Relaxed structures: Fm-3m LiF(100) on R-3m RbLaSe2(10-11)

9 cells of LiF(100) on 2 of RbLaSe2(10-11), with [011] along [01-1-1]; the film is strained by +3.0% and −2.6% in the plane and +0.1% along its normal. The learned potential PET-MAD placed the film on the substrate, for up to three pairs of terminations. DFT then relaxed up to 6 Å on each side of the interface, with the rest of the substrate held and the rest of the film rigid, and the same atoms of each slab alone.

The interface (81 F, 10 La, 81 Li, 10 Rb and 20 Se atoms), relaxed in r2SCAN+rVV10:
202
Lattice="-2.2214 7.9898 0 -8.8856 0 0 0 0 50.4" pbc="T T F"
Rb -4.478 5.144 6.697
Se -6.62 7.519 7.587
Se -2.265 7.454 7.623
La -6.683 0.947 8.702
La -2.204 1.045 8.746
Se -4.472 2.956 9.548
Se -8.857 2.892 9.595
Rb -6.708 5.443 10.389
Rb -2.175 5.423 10.406
Se -8.876 7.962 11.443
Se -4.451 7.962 11.447
La -8.886 1.833 12.379
La -4.443 1.833 12.379
Se -6.664 3.633 13.386
Se -2.221 3.633 13.386
Rb -8.886 6.137 14.278
Rb -4.443 6.137 14.278
Se -8.886 0.651 15.17
Se -4.443 0.651 15.17
La -6.664 2.451 16.177
La -2.221 2.451 16.177
Se -8.886 4.25 17.184
Se -4.443 4.25 17.184
Rb -6.664 6.755 18.076
Rb -2.221 6.755 18.076
Se -6.664 1.269 18.968
Se -2.221 1.269 18.968
La -4.443 3.048 19.961
La -8.884 3.052 19.97
Se -6.658 4.9 20.928
Se -2.225 4.898 20.915
Rb -8.935 7.42 21.94
Rb -4.386 7.409 21.95
Se -8.903 1.946 22.769
Se -4.422 1.911 22.77
La -6.678 3.797 23.64
La -2.201 3.869 23.648
Se -4.462 5.346 24.738
Se -8.858 5.395 24.716
Rb -6.627 7.808 25.409
Li -8.676 4.284 27.612
Li -3.276 6.002 27.642
F -6.156 0.704 27.69
F -3.502 1.564 27.688
F -0.794 2.474 27.708
F -6.932 3.359 27.662
Li -5.924 5.129 27.75
Li -9.447 6.861 27.72
F -2.248 7.815 27.741
Li -1.733 0.709 27.834
Li -7.937 1.579 27.783
Li -5.197 2.515 27.845
F -1.541 5.131 27.792
F -7.631 6.085 27.802
F -5.001 6.96 27.79
Li -2.491 3.398 27.861
F -4.224 4.225 27.858
Li -6.712 7.787 28.072
F -7.923 1.598 29.739
Li -0.751 2.499 29.747
Li -6.952 3.38 29.738
F -8.667 4.249 29.747
Li -1.514 5.151 29.739
Li -2.257 7.781 29.73
Li -6.23 0.699 29.79
F -1.758 0.715 29.768
Li -3.474 1.612 29.811
F -5.224 2.461 29.769
F -2.496 3.349 29.788
Li -4.223 4.278 29.78
F -5.962 5.138 29.777
Li -7.708 5.986 29.771
F -3.239 6.038 29.781
F -9.402 6.928 29.759
Li -4.944 6.901 29.786
F -6.689 7.827 29.857
F -6.209 0.706 31.77
Li -1.752 0.707 31.764
Li -7.934 1.59 31.762
F -3.482 1.599 31.775
Li -5.221 2.479 31.767
F -0.764 2.481 31.76
F -6.944 3.364 31.757
Li -2.492 3.373 31.769
Li -8.672 4.248 31.761
F -4.227 4.253 31.764
Li -5.958 5.139 31.764
F -1.508 5.142 31.76
F -7.688 6.024 31.767
Li -3.233 6.035 31.763
Li -9.415 6.913 31.761
F -4.961 6.918 31.772
Li -6.697 7.801 31.788
F -2.248 7.81 31.757
Li -6.2 0.703 33.756
F -1.758 0.703 33.756
F -7.928 1.591 33.756
Li -3.485 1.591 33.756
F -5.213 2.479 33.756
Li -0.77 2.479 33.756
Li -6.941 3.366 33.756
F -2.498 3.366 33.756
F -8.668 4.254 33.756
Li -4.226 4.254 33.756
F -5.954 5.142 33.756
Li -1.511 5.142 33.756
Li -7.681 6.03 33.756
F -3.238 6.03 33.756
F -9.409 6.917 33.756
Li -4.966 6.917 33.756
F -6.694 7.805 33.756
Li -2.251 7.805 33.756
F -6.2 0.703 35.742
Li -1.758 0.703 35.742
Li -7.928 1.591 35.742
F -3.485 1.591 35.742
Li -5.213 2.479 35.742
F -0.77 2.479 35.742
F -6.941 3.366 35.742
Li -2.498 3.366 35.742
Li -8.668 4.254 35.742
F -4.226 4.254 35.742
Li -5.954 5.142 35.742
F -1.511 5.142 35.742
F -7.681 6.03 35.742
Li -3.238 6.03 35.742
Li -9.409 6.917 35.742
F -4.966 6.917 35.742
Li -6.694 7.805 35.742
F -2.251 7.805 35.742
Li -6.2 0.703 37.728
F -1.758 0.703 37.728
F -7.928 1.591 37.728
Li -3.485 1.591 37.728
F -5.213 2.479 37.728
Li -0.77 2.479 37.728
Li -6.941 3.366 37.728
F -2.498 3.366 37.728
F -8.668 4.254 37.728
Li -4.226 4.254 37.728
F -5.954 5.142 37.728
Li -1.511 5.142 37.728
Li -7.681 6.03 37.728
F -3.238 6.03 37.728
F -9.409 6.917 37.728
Li -4.966 6.917 37.728
F -6.694 7.805 37.728
Li -2.251 7.805 37.728
F -6.2 0.703 39.714
Li -1.758 0.703 39.714
Li -7.928 1.591 39.714
F -3.485 1.591 39.714
Li -5.213 2.479 39.714
F -0.77 2.479 39.714
F -6.941 3.366 39.714
Li -2.498 3.366 39.714
Li -8.668 4.254 39.714
F -4.226 4.254 39.714
Li -5.954 5.142 39.714
F -1.511 5.142 39.714
F -7.681 6.03 39.714
Li -3.238 6.03 39.714
Li -9.409 6.917 39.714
F -4.966 6.917 39.714
Li -6.694 7.805 39.714
F -2.251 7.805 39.714
Li -6.196 0.707 41.712
F -1.756 0.702 41.702
F -7.927 1.59 41.702
Li -3.481 1.595 41.712
F -5.212 2.478 41.702
Li -0.766 2.482 41.712
Li -6.937 3.37 41.712
F -2.497 3.365 41.702
F -8.667 4.253 41.702
Li -4.222 4.258 41.712
F -5.952 5.141 41.702
Li -1.507 5.146 41.712
Li -7.677 6.033 41.712
F -3.237 6.029 41.702
F -9.408 6.916 41.702
Li -4.962 6.921 41.712
F -6.693 7.804 41.702
Li -2.247 7.809 41.712
Li -1.756 0.701 43.646
Li -7.927 1.588 43.646
Li -5.212 2.476 43.646
Li -2.497 3.364 43.646
Li -8.667 4.252 43.646
Li -5.952 5.139 43.646
Li -3.237 6.027 43.646
Li -9.408 6.915 43.646
Li -6.693 7.803 43.646
F -6.197 0.703 43.728
F -3.482 1.591 43.728
F -0.767 2.479 43.728
F -6.937 3.367 43.728
F -4.222 4.254 43.728
F -1.507 5.142 43.728
F -7.678 6.03 43.728
F -4.963 6.918 43.728
F -2.248 7.805 43.728

The slab of R-3m RbLaSe2(10-11) alone (10 La, 10 Rb and 20 Se atoms), relaxed in r2SCAN+rVV10:
40
Lattice="-2.2214 7.9898 0 -8.8856 0 0 0 0 32" pbc="T T F"
Rb -4.478 5.144 6.51
Se -6.62 7.519 7.401
Se -2.265 7.454 7.437
La -6.683 0.947 8.515
La -2.204 1.045 8.56
Se -8.857 2.892 9.409
Se -4.472 2.956 9.361
Rb -6.708 5.443 10.203
Rb -2.175 5.423 10.22
Se -8.876 7.962 11.257
Se -4.451 7.962 11.261
La -8.886 1.833 12.193
La -4.443 1.833 12.193
Se -6.664 3.633 13.2
Se -2.221 3.633 13.2
Rb -8.886 6.137 14.092
Rb -4.443 6.137 14.092
Se -8.886 0.651 14.984
Se -4.443 0.651 14.984
La -6.664 2.451 15.991
La -2.221 2.451 15.991
Se -8.886 4.25 16.997
Se -4.443 4.25 16.997
Rb -6.664 6.755 17.889
Rb -2.221 6.755 17.889
Se -6.664 1.269 18.782
Se -2.221 1.269 18.782
La -4.439 3.039 19.786
La -8.888 3.06 19.779
Se -6.649 4.91 20.715
Se -2.234 4.913 20.724
Rb -8.928 7.445 21.771
Rb -4.393 7.43 21.789
Se -8.916 1.987 22.578
Se -4.412 1.91 22.655
La -6.678 3.834 23.425
La -2.203 3.927 23.471
Se -8.839 5.422 24.555
Se -4.483 5.365 24.588
Rb -6.634 7.721 25.502

The strained slab of Fm-3m LiF(100) alone (81 F and 81 Li atoms), relaxed in r2SCAN+rVV10:
162
Lattice="-2.2214 7.9898 0 -8.8856 0 0 0 0 30.24" pbc="T T F"
F -6.197 0.697 7.147
F -3.481 1.585 7.148
F -0.766 2.474 7.148
F -6.936 3.361 7.148
F -4.221 4.249 7.148
F -1.506 5.137 7.148
F -7.677 6.025 7.148
F -4.962 6.912 7.148
F -2.247 7.8 7.148
Li -1.757 0.693 7.206
Li -7.926 1.581 7.207
Li -5.211 2.468 7.206
Li -2.495 3.358 7.206
Li -8.666 4.245 7.207
Li -5.951 5.132 7.207
Li -3.236 6.021 7.207
Li -9.407 6.909 7.207
Li -6.693 7.793 7.206
Li -6.198 0.697 9.149
Li -3.483 1.583 9.146
Li -0.768 2.472 9.147
Li -6.938 3.36 9.148
Li -4.223 4.247 9.147
Li -1.508 5.135 9.148
Li -7.679 6.023 9.148
Li -4.963 6.911 9.148
Li -2.248 7.799 9.148
F -1.754 0.698 9.159
F -7.924 1.586 9.159
F -5.209 2.473 9.159
F -2.494 3.361 9.159
F -8.665 4.249 9.159
F -5.95 5.136 9.16
F -3.235 6.025 9.159
F -9.405 6.912 9.16
F -6.69 7.8 9.159
F -6.197 0.699 11.146
Li -1.756 0.697 11.147
Li -7.926 1.585 11.147
F -3.482 1.587 11.146
Li -5.211 2.473 11.147
F -0.767 2.474 11.146
F -6.937 3.362 11.146
Li -2.496 3.36 11.147
Li -8.667 4.247 11.147
F -4.222 4.25 11.146
Li -5.951 5.136 11.147
F -1.507 5.138 11.146
F -7.678 6.025 11.146
Li -3.237 6.023 11.147
Li -9.407 6.911 11.147
F -4.963 6.913 11.146
Li -6.692 7.799 11.147
F -2.248 7.801 11.146
Li -6.198 0.7 13.136
F -1.755 0.7 13.136
F -7.925 1.587 13.136
Li -3.482 1.587 13.136
F -5.21 2.475 13.136
Li -0.767 2.475 13.136
Li -6.938 3.363 13.136
F -2.495 3.363 13.136
F -8.666 4.25 13.136
Li -4.223 4.25 13.136
F -5.951 5.138 13.136
Li -1.508 5.138 13.136
Li -7.678 6.026 13.136
F -3.236 6.026 13.136
F -9.406 6.914 13.136
Li -4.963 6.914 13.136
F -6.691 7.801 13.136
Li -2.248 7.801 13.136
F -6.198 0.7 15.122
Li -1.755 0.7 15.122
Li -7.925 1.587 15.122
F -3.482 1.587 15.122
Li -5.21 2.475 15.122
F -0.767 2.475 15.122
F -6.938 3.363 15.122
Li -2.495 3.363 15.122
Li -8.666 4.25 15.122
F -4.223 4.25 15.122
Li -5.951 5.138 15.122
F -1.508 5.138 15.122
F -7.678 6.026 15.122
Li -3.236 6.026 15.122
Li -9.406 6.914 15.122
F -4.963 6.914 15.122
Li -6.691 7.801 15.122
F -2.248 7.801 15.122
Li -6.198 0.7 17.108
F -1.755 0.7 17.108
F -7.925 1.587 17.108
Li -3.482 1.587 17.108
F -5.21 2.475 17.108
Li -0.767 2.475 17.108
Li -6.938 3.363 17.108
F -2.495 3.363 17.108
F -8.666 4.25 17.108
Li -4.223 4.25 17.108
F -5.951 5.138 17.108
Li -1.508 5.138 17.108
Li -7.678 6.026 17.108
F -3.236 6.026 17.108
F -9.406 6.914 17.108
Li -4.963 6.914 17.108
F -6.691 7.801 17.108
Li -2.248 7.801 17.108
F -6.198 0.7 19.094
Li -1.755 0.7 19.094
Li -7.925 1.587 19.094
F -3.482 1.587 19.094
Li -5.21 2.475 19.094
F -0.767 2.475 19.094
F -6.938 3.363 19.094
Li -2.495 3.363 19.094
Li -8.666 4.25 19.094
F -4.223 4.25 19.094
Li -5.951 5.138 19.094
F -1.508 5.138 19.094
F -7.678 6.026 19.094
Li -3.236 6.026 19.094
Li -9.406 6.914 19.094
F -4.963 6.914 19.094
Li -6.691 7.801 19.094
F -2.248 7.801 19.094
Li -6.194 0.703 21.092
F -1.754 0.698 21.082
F -7.924 1.586 21.082
Li -3.478 1.591 21.092
F -5.209 2.474 21.082
Li -0.763 2.479 21.092
Li -6.934 3.366 21.092
F -2.494 3.362 21.082
F -8.665 4.249 21.082
Li -4.219 4.254 21.092
F -5.949 5.137 21.082
Li -1.504 5.142 21.092
Li -7.674 6.03 21.092
F -3.234 6.025 21.082
F -9.405 6.913 21.082
Li -4.959 6.918 21.092
F -6.69 7.8 21.082
Li -2.244 7.805 21.092
Li -1.753 0.697 23.026
Li -7.924 1.585 23.026
Li -5.209 2.472 23.026
Li -2.494 3.36 23.026
Li -8.664 4.248 23.026
Li -5.949 5.136 23.026
Li -3.234 6.023 23.026
Li -9.405 6.911 23.026
Li -6.69 7.799 23.026
F -6.194 0.7 23.108
F -3.479 1.588 23.108
F -0.764 2.475 23.108
F -6.935 3.363 23.108
F -4.22 4.251 23.108
F -1.505 5.138 23.108
F -7.675 6.026 23.108
F -4.96 6.914 23.108
F -2.245 7.802 23.108
